Relaxed structures: R-3m KSmS2(10-14) on P3221 SiO2(10-10)

3 cells of KSmS2(10-14) on 4 of SiO2(10-10), with [12-3-1] along [1-210]; the film is strained by +2.1% and −4.3% in the plane and +0.5% along its normal. The learned potential PET-MAD placed the film on the substrate, for up to three pairs of terminations. DFT then relaxed up to 6 Å on each side of the interface, with the rest of the substrate held and the rest of the film rigid, and the same atoms of each slab alone.

The interface (21 K, 120 O, 42 S, 60 Si and 21 Sm atoms), relaxed in r2SCAN+rVV10:
264
Lattice="-9.748 0 0 -4.874 -10.7655 0 0 0 56" pbc="T T F"
O -10.149 -6.26 7.253
O -5.275 -6.26 7.253
O -5.275 -0.878 7.253
O -0.401 -0.878 7.253
Si -9.779 -7.012 8.504
Si -4.905 -7.012 8.504
Si -9.779 -1.629 8.504
Si -4.905 -1.629 8.504
O -10.487 -8.347 9.046
O -5.613 -8.347 9.046
O -10.487 -2.964 9.046
O -5.613 -2.964 9.046
O -8.673 -6.57 9.6
O -3.799 -6.57 9.6
O -8.673 -1.187 9.6
O -3.799 -1.187 9.6
O -12.494 -9.588 10.19
O -7.62 -9.588 10.19
O -7.62 -4.205 10.19
O -2.746 -4.205 10.19
Si -11.027 -8.972 10.435
Si -6.153 -8.972 10.435
Si -11.027 -3.589 10.435
Si -6.153 -3.589 10.435
Si -8.588 -5.385 10.711
Si -3.714 -5.385 10.711
Si -8.588 -0.003 10.711
Si -3.714 -0.003 10.711
O -10.067 -10.167 10.942
O -5.193 -10.167 10.942
O -10.067 -4.784 10.942
O -5.193 -4.784 10.942
O -11.06 -7.793 11.538
O -6.186 -7.793 11.538
O -6.186 -2.411 11.538
O -1.312 -2.411 11.538
O -8.052 -6.005 12.095
O -3.178 -6.005 12.095
O -8.052 -0.623 12.095
O -3.178 -0.623 12.095
Si -12.003 -7.187 12.698
Si -7.129 -7.187 12.698
Si -7.129 -1.804 12.698
Si -2.255 -1.804 12.698
O -12.946 -8.37 13.262
O -8.072 -8.37 13.262
O -8.072 -2.987 13.262
O -3.198 -2.987 13.262
O -11.078 -6.573 13.863
O -6.204 -6.573 13.863
O -6.204 -1.19 13.863
O -1.33 -1.19 13.863
O -10.093 -9.575 14.431
O -5.219 -9.575 14.431
O -10.093 -4.193 14.431
O -5.219 -4.193 14.431
Si -13.49 -8.971 14.657
Si -8.616 -8.971 14.657
Si -8.616 -3.588 14.657
Si -3.742 -3.588 14.657
Si -11.053 -5.383 14.957
Si -6.179 -5.383 14.957
Si -6.179 0 14.957
Si -1.305 0 14.957
O -12.53 -10.161 15.183
O -7.656 -10.161 15.183
O -7.656 -4.779 15.183
O -2.782 -4.779 15.183
O -8.641 -7.781 15.751
O -3.767 -7.781 15.751
O -8.641 -2.398 15.751
O -3.767 -2.398 15.751
O -10.51 -5.987 16.349
O -5.636 -5.987 16.349
O -5.636 -0.604 16.349
O -0.762 -0.604 16.349
Si -9.575 -7.177 16.918
Si -4.701 -7.177 16.918
Si -9.575 -1.794 16.918
Si -4.701 -1.794 16.918
O -10.51 -8.367 17.486
O -5.636 -8.367 17.486
O -10.51 -2.984 17.486
O -5.636 -2.984 17.486
O -8.641 -6.573 18.084
O -3.767 -6.573 18.084
O -8.641 -1.19 18.084
O -3.767 -1.19 18.084
O -12.53 -9.575 18.652
O -7.656 -9.575 18.652
O -7.656 -4.193 18.652
O -2.782 -4.193 18.652
Si -11.053 -8.971 18.878
Si -6.179 -8.971 18.878
Si -11.053 -3.588 18.878
Si -6.179 -3.588 18.878
Si -8.616 -5.383 19.178
Si -3.742 -5.383 19.178
Si -8.616 0 19.178
Si -3.742 0 19.178
O -10.093 -10.161 19.404
O -5.219 -10.161 19.404
O -10.093 -4.779 19.404
O -5.219 -4.779 19.404
O -11.078 -7.781 19.972
O -6.204 -7.781 19.972
O -6.204 -2.398 19.972
O -1.33 -2.398 19.972
O -8.073 -5.987 20.57
O -3.199 -5.987 20.57
O -8.073 -0.604 20.57
O -3.199 -0.604 20.57
Si -12.012 -7.177 21.139
Si -7.138 -7.177 21.139
Si -7.138 -1.794 21.139
Si -2.264 -1.794 21.139
O -12.947 -8.367 21.707
O -8.073 -8.367 21.707
O -8.073 -2.984 21.707
O -3.199 -2.984 21.707
O -11.078 -6.573 22.305
O -6.204 -6.573 22.305
O -6.204 -1.19 22.305
O -1.33 -1.19 22.305
O -10.093 -9.575 22.873
O -5.219 -9.575 22.873
O -10.093 -4.193 22.873
O -5.219 -4.193 22.873
Si -13.49 -8.971 23.099
Si -8.616 -8.971 23.099
Si -8.616 -3.588 23.099
Si -3.742 -3.588 23.099
Si -11.069 -5.367 23.369
Si -6.19 -5.357 23.368
Si -6.171 -0.032 23.425
Si -1.285 -0.04 23.437
O -7.675 -4.794 23.608
O -2.797 -4.785 23.616
O -12.508 -10.136 23.66
O -7.623 -10.138 23.654
O -3.799 -7.761 24.139
O -8.712 -7.799 24.184
O -8.583 -2.355 24.208
O -3.724 -2.358 24.184
O -5.545 -5.819 24.75
O -10.518 -5.93 24.751
O -5.734 -0.797 24.794
O -0.801 -0.788 24.814
Si -9.557 -7.063 25.326
Si -4.666 -7.039 25.27
Si -4.647 -1.851 25.434
Si -9.446 -1.81 25.499
O -5.819 -8.039 25.814
O -10.551 -8.069 26.114
O -5.063 -3.243 26.147
O -8.42 -6.344 26.201
O -9.752 -3.248 26.219
O -3.552 -6.549 26.3
O -3.993 -0.95 26.612
O -7.989 -9.355 26.77
O -8.912 -0.884 26.759
O -12.706 -9.395 27.116
Si -6.622 -8.578 27.083
O -11.236 -5.012 27.265
Si -11.335 -8.596 27.417
O -6.386 -5.003 27.372
Si -7.66 -5.911 27.541
Si -2.794 -5.888 27.549
Si -8.836 -10.462 27.619
Si -10.039 -4 27.645
Si -13.877 -10.342 27.734
O -5.586 -9.614 27.737
Si -5.207 -3.893 27.664
O -10.279 -9.721 28.031
O -7.109 -7.383 28.134
O -3.912 -4.892 28.186
O -11.872 -7.266 28.283
O -8.83 -5.041 28.34
O -10.329 -2.892 28.721
O -5.469 -2.804 28.74
S -3.025 -0.328 29.426
S -13.729 -10.393 29.879
K -6.023 -0.71 30.1
Sm -10.243 -2.016 30.647
Sm -7.039 -8.778 30.731
K -12.678 -7.339 30.815
K -4.541 -3.745 30.828
S -6.056 -6.375 30.914
S -9.571 -8.041 31.033
Sm -8.647 -5.36 30.962
S -7.813 -2.88 31.141
S -11.309 -4.569 31.175
S -7.047 -9.196 33.466
S -10.454 -1.85 33.624
K -13.658 -9.95 33.729
Sm -9.694 -8.107 33.796
S -8.724 -5.526 33.819
K -5.629 -6.293 33.913
Sm -11.313 -4.506 33.867
S -10.642 -10.716 34.029
S -12.295 -7.142 34.039
K -7.292 -2.714 33.998
S -4.183 -3.481 34.055
Sm -3.221 -0.937 34.077
S -9.764 -8.182 36.735
S -11.389 -4.593 36.735
S -3.265 -1.005 36.735
Sm -10.708 -10.696 36.874
K -6.646 -8.903 36.875
Sm -12.333 -7.107 36.874
K -8.271 -5.315 36.875
Sm -4.209 -3.519 36.874
K -9.895 -1.726 36.875
S -13.278 -9.625 37.017
S -5.154 -6.036 37.017
S -6.779 -2.448 37.017
S -12.394 -7.19 39.735
S -4.27 -3.602 39.735
S -5.895 -0.013 39.735
Sm -13.338 -9.704 39.875
K -9.276 -7.912 39.875
Sm -5.215 -6.116 39.875
K -10.9 -4.324 39.875
Sm -6.839 -2.527 39.875
K -2.777 -0.735 39.875
S -6.16 -8.633 40.017
S -7.784 -5.045 40.017
S -9.409 -1.456 40.017
S -13.399 -9.787 42.735
S -5.275 -6.199 42.735
S -6.9 -2.611 42.735
K -10.281 -10.509 42.875
Sm -6.22 -8.713 42.875
K -11.905 -6.921 42.875
Sm -7.844 -5.125 42.875
K -3.782 -3.332 42.875
Sm -9.469 -1.536 42.875
S -8.789 -7.642 43.017
S -10.414 -4.053 43.017
S -2.291 -0.465 43.017
S -6.26 -8.704 45.649
S -7.884 -5.115 45.649
S -9.509 -1.527 45.649
K -12.913 -9.503 45.819
Sm -8.797 -7.679 45.807
K -4.79 -5.915 45.819
Sm -10.422 -4.091 45.807
K -6.415 -2.326 45.819
Sm -2.298 -0.502 45.807
S -9.762 -10.269 45.874
S -11.386 -6.681 45.874
S -3.263 -3.092 45.874
Sm -9.887 -10.321 48.522
Sm -11.512 -6.733 48.522
Sm -3.388 -3.144 48.522
S -8.922 -7.731 48.561
S -10.547 -4.142 48.561
S -2.424 -0.554 48.561
S -12.32 -9.255 48.898
K -5.749 -8.489 48.873
S -4.197 -5.667 48.898
K -7.374 -4.9 48.873
S -5.821 -2.078 48.898
K -8.998 -1.312 48.873

The strained slab of R-3m KSmS2(10-14) alone (21 K, 42 S and 21 Sm atoms), relaxed in r2SCAN+rVV10:
84
Lattice="-9.748 0 0 -4.874 -10.7655 0 0 0 32" pbc="T T F"
S -14.182 -9.985 6.885
K -12.691 -7.187 6.891
S -6.058 -6.397 6.886
K -4.569 -3.598 6.891
S -7.683 -2.808 6.885
K -6.194 -0.01 6.892
Sm -6.922 -8.945 7.246
S -9.559 -7.97 7.197
Sm -8.547 -5.357 7.246
S -11.184 -4.382 7.197
Sm -10.172 -1.768 7.246
S -3.061 -0.793 7.197
S -7.047 -8.997 9.942
S -8.671 -5.408 9.942
S -10.296 -1.82 9.941
K -13.687 -9.789 10.017
Sm -9.694 -8.025 10.003
K -5.564 -6.201 10.018
Sm -11.318 -4.437 10.003
K -7.189 -2.612 10.017
Sm -3.195 -0.848 10.003
S -10.644 -10.609 10.152
S -12.268 -7.021 10.152
S -4.145 -3.432 10.152
S -9.717 -8.074 12.859
S -11.342 -4.485 12.859
S -3.218 -0.897 12.859
Sm -10.661 -10.588 12.999
K -6.599 -8.795 12.999
Sm -12.286 -6.999 12.999
K -8.224 -5.207 12.999
Sm -4.163 -3.411 12.999
K -9.848 -1.618 12.999
S -13.231 -9.517 13.141
S -5.108 -5.928 13.141
S -6.732 -2.34 13.141
S -10.722 -10.671 15.859
S -12.347 -7.082 15.859
S -4.224 -3.494 15.859
Sm -13.291 -9.596 15.999
K -9.229 -7.804 15.999
Sm -5.168 -6.008 15.999
K -10.854 -4.215 15.999
Sm -6.792 -2.419 15.999
K -2.73 -0.627 15.999
S -6.113 -8.525 16.141
S -7.738 -4.937 16.141
S -9.362 -1.348 16.141
S -13.352 -9.679 18.859
S -5.229 -6.091 18.859
S -6.853 -2.502 18.859
K -10.234 -10.401 19
Sm -6.173 -8.605 18.999
K -11.859 -6.812 19
Sm -7.798 -5.016 18.999
K -3.735 -3.224 19
Sm -9.422 -1.428 18.999
S -8.743 -7.534 19.141
S -10.367 -3.945 19.141
S -2.244 -0.357 19.141
S -6.213 -8.596 21.773
S -7.838 -5.007 21.773
S -9.462 -1.419 21.773
K -12.867 -9.395 21.944
Sm -8.75 -7.571 21.932
K -4.743 -5.807 21.944
Sm -10.375 -3.983 21.932
K -6.368 -2.218 21.944
Sm -2.252 -0.394 21.932
S -9.715 -10.161 21.998
S -11.34 -6.573 21.998
S -3.216 -2.984 21.998
Sm -9.84 -10.213 24.646
Sm -11.465 -6.624 24.646
Sm -3.342 -3.036 24.646
S -8.876 -7.622 24.686
S -10.501 -4.034 24.686
S -2.377 -0.445 24.686
S -12.273 -9.147 25.022
K -5.702 -8.381 24.997
S -4.15 -5.558 25.022
K -7.327 -4.792 24.997
S -5.775 -1.97 25.022
K -8.952 -1.204 24.997

The interface (21 K, 120 O, 42 S, 60 Si and 21 Sm atoms), relaxed in r2SCAN+rVV10:
264
Lattice="-9.748 0 0 -4.874 -10.7655 0 0 0 53.76" pbc="T T F"
O -8.764 -6.82 6.527
O -3.89 -6.82 6.527
O -8.764 -1.437 6.527
O -3.89 -1.437 6.527
O -11.87 -10.005 6.766
O -6.995 -10.005 6.766
O -6.995 -4.622 6.766
O -2.122 -4.622 6.766
Si -8.28 -5.601 7.317
Si -3.406 -5.601 7.317
Si -8.28 -0.218 7.317
Si -3.406 -0.218 7.317
Si -10.784 -9.182 7.535
Si -5.91 -9.182 7.535
Si -10.784 -3.799 7.535
Si -5.91 -3.799 7.535
O -9.342 -9.734 7.623
O -4.468 -9.734 7.623
O -9.342 -4.351 7.623
O -4.468 -4.351 7.623
O -11.064 -7.964 8.479
O -6.19 -7.964 8.479
O -6.19 -2.581 8.479
O -1.316 -2.581 8.479
O -7.778 -5.902 8.881
O -2.904 -5.902 8.881
O -7.778 -0.52 8.881
O -2.904 -0.52 8.881
Si -11.986 -7.179 9.576
Si -7.112 -7.179 9.576
Si -7.112 -1.796 9.576
Si -2.238 -1.796 9.576
O -12.996 -8.296 10.151
O -8.122 -8.296 10.151
O -8.122 -2.913 10.151
O -3.248 -2.913 10.151
O -11.05 -6.605 10.763
O -6.176 -6.605 10.763
O -6.176 -1.223 10.763
O -1.302 -1.223 10.763
O -10.09 -9.585 11.286
O -5.216 -9.585 11.286
O -10.09 -4.202 11.286
O -5.216 -4.202 11.286
Si -13.493 -8.963 11.531
Si -8.619 -8.963 11.531
Si -8.619 -3.581 11.531
Si -3.745 -3.581 11.531
Si -11.053 -5.383 11.831
Si -6.179 -5.383 11.831
Si -6.179 0 11.831
Si -1.305 0 11.831
O -12.53 -10.161 12.057
O -7.656 -10.161 12.057
O -7.656 -4.779 12.057
O -2.782 -4.779 12.057
O -8.641 -7.781 12.626
O -3.767 -7.781 12.626
O -8.641 -2.398 12.626
O -3.767 -2.398 12.626
O -10.51 -5.987 13.224
O -5.636 -5.987 13.224
O -5.636 -0.604 13.224
O -0.762 -0.604 13.224
Si -9.575 -7.177 13.792
Si -4.701 -7.177 13.792
Si -9.575 -1.794 13.792
Si -4.701 -1.794 13.792
O -10.51 -8.367 14.36
O -5.636 -8.367 14.36
O -10.51 -2.984 14.36
O -5.636 -2.984 14.36
O -8.641 -6.573 14.958
O -3.767 -6.573 14.958
O -8.641 -1.19 14.958
O -3.767 -1.19 14.958
O -12.53 -9.575 15.527
O -7.656 -9.575 15.527
O -7.656 -4.193 15.527
O -2.782 -4.193 15.527
Si -11.053 -8.971 15.752
Si -6.179 -8.971 15.752
Si -11.053 -3.588 15.752
Si -6.179 -3.588 15.752
Si -8.616 -5.383 16.052
Si -3.742 -5.383 16.052
Si -8.616 0 16.052
Si -3.742 0 16.052
O -10.093 -10.161 16.278
O -5.219 -10.161 16.278
O -10.093 -4.779 16.278
O -5.219 -4.779 16.278
O -11.078 -7.781 16.847
O -6.204 -7.781 16.847
O -6.204 -2.398 16.847
O -1.33 -2.398 16.847
O -8.073 -5.987 17.445
O -3.199 -5.987 17.445
O -8.073 -0.604 17.445
O -3.199 -0.604 17.445
Si -12.012 -7.177 18.013
Si -7.138 -7.177 18.013
Si -7.138 -1.794 18.013
Si -2.264 -1.794 18.013
O -12.947 -8.367 18.581
O -8.073 -8.367 18.581
O -8.073 -2.984 18.581
O -3.199 -2.984 18.581
O -11.078 -6.573 19.179
O -6.204 -6.573 19.179
O -6.204 -1.19 19.179
O -1.33 -1.19 19.179
O -10.093 -9.575 19.748
O -5.219 -9.575 19.748
O -10.093 -4.193 19.748
O -5.219 -4.193 19.748
Si -13.49 -8.971 19.974
Si -8.616 -8.971 19.974
Si -8.616 -3.588 19.974
Si -3.742 -3.588 19.974
Si -11.053 -5.383 20.273
Si -6.179 -5.383 20.273
Si -6.179 0 20.273
Si -1.305 0 20.273
O -12.53 -10.161 20.5
O -7.656 -10.161 20.5
O -7.656 -4.779 20.5
O -2.782 -4.779 20.5
O -8.641 -7.781 21.068
O -3.767 -7.781 21.068
O -8.641 -2.398 21.068
O -3.767 -2.398 21.068
O -10.519 -5.982 21.668
O -5.65 -5.993 21.669
O -5.657 -0.646 21.665
O -0.739 -0.577 21.663
Si -9.568 -7.167 22.221
Si -4.704 -7.179 22.231
Si -9.534 -1.74 22.253
Si -4.598 -1.712 22.263
O -10.444 -8.404 22.759
O -5.644 -8.353 22.852
O -10.48 -2.867 22.912
O -5.378 -2.944 22.996
O -8.603 -6.531 23.343
O -3.648 -0.97 23.328
O -3.752 -6.544 23.356
O -8.581 -1.062 23.382
O -7.622 -4.106 23.731
O -2.737 -4.242 23.893
O -12.445 -9.446 24.029
Si -10.945 -8.864 24.228
Si -6.172 -3.592 24.204
O -7.555 -9.501 24.345
Si -6.081 -8.869 24.325
Si -11.052 -3.547 24.262
Si -8.566 -5.292 24.371
Si -13.383 -10.653 24.503
Si -3.645 -5.411 24.502
Si -8.575 -10.739 24.624
O -5.343 -5.012 24.709
O -10.022 -4.721 24.682
O -10.047 -10.094 24.767
O -5.092 -10.046 24.844
O -10.858 -7.532 25.132
O -5.92 -7.62 25.349
O -6.32 -2.55 25.43
O -1.481 -2.466 25.434
O -7.748 -5.777 25.674
Si -6.195 -6.128 25.906
O -3.219 -6.146 25.85
O -7.971 -0.576 25.877
O -3.39 -0.817 25.954
Si -7.603 -2.076 26.289
O -3.735 -3.514 26.376
Si -11.744 -7.113 26.46
Si -2.758 -2.258 26.477
O -8.537 -3.059 26.966
O -12.299 -8.44 27.117
O -5.638 -5.737 27.284
K -5.027 -9.691 27.875
S -10.81 -5.857 27.869
Sm -3.842 -4.783 28.351
S -2.242 -2.055 28.509
S -8.814 -9.126 29.028
K -7.305 -6.365 29.221
Sm -11.443 -8.317 29.262
K -9.019 -2.87 29.398
S -7.365 -0.171 29.389
S -5.886 -3.393 29.458
Sm -4.725 -0.885 29.47
S -4.26 -7.246 29.573
S -3.14 -4.504 31.974
S -11.293 -8.155 32.081
S -4.753 -0.916 32.137
K -8.138 -8.897 32.163
Sm -5.716 -3.578 32.246
Sm -12.347 -10.744 32.282
Sm -4.132 -7.09 32.251
K -9.874 -5.362 32.348
K -1.678 -1.721 32.253
S -5.116 -9.732 32.426
S -6.781 -6.112 32.401
S -8.384 -2.586 32.423
S -4.224 -7.207 35.097
S -5.849 -3.618 35.097
S -7.473 -0.03 35.097
Sm -5.168 -9.721 35.237
K -10.854 -7.928 35.238
Sm -6.793 -6.132 35.237
K -2.731 -4.34 35.238
Sm -8.418 -2.544 35.237
K -4.355 -0.751 35.238
S -7.738 -8.65 35.379
S -9.363 -5.061 35.379
S -1.239 -1.473 35.379
S -5.229 -9.804 38.097
S -6.854 -6.215 38.097
S -8.479 -2.627 38.097
K -11.859 -10.525 38.238
Sm -7.798 -8.729 38.237
K -3.736 -6.937 38.238
Sm -9.423 -5.141 38.237
K -5.36 -3.348 38.238
Sm -1.299 -1.552 38.237
S -10.368 -7.658 38.379
S -2.244 -4.07 38.379
S -3.869 -0.481 38.379
S -7.859 -8.812 41.097
S -9.484 -5.224 41.097
S -1.36 -1.635 41.097
K -4.741 -9.534 41.238
Sm -10.428 -7.738 41.237
K -6.365 -5.945 41.238
Sm -2.304 -4.149 41.237
K -7.99 -2.357 41.238
Sm -3.929 -0.561 41.237
S -11.373 -10.255 41.379
S -3.25 -6.667 41.379
S -4.874 -3.078 41.379
S -10.468 -7.729 44.011
S -2.344 -4.14 44.011
S -3.969 -0.552 44.011
Sm -11.381 -10.293 44.17
S -4.222 -9.294 44.236
K -7.374 -8.528 44.182
Sm -3.257 -6.704 44.17
S -5.846 -5.705 44.236
K -8.998 -4.94 44.182
Sm -4.882 -3.116 44.17
S -7.471 -2.117 44.236
K -0.875 -1.351 44.182
S -11.506 -10.344 46.924
Sm -4.347 -9.346 46.885
S -3.383 -6.755 46.924
Sm -5.972 -5.757 46.885
S -5.007 -3.167 46.924
Sm -7.596 -2.169 46.885
K -9.957 -7.513 47.236
K -1.834 -3.925 47.236
K -3.459 -0.336 47.236
S -6.78 -8.28 47.26
S -8.405 -4.691 47.26
S -10.03 -1.103 47.26
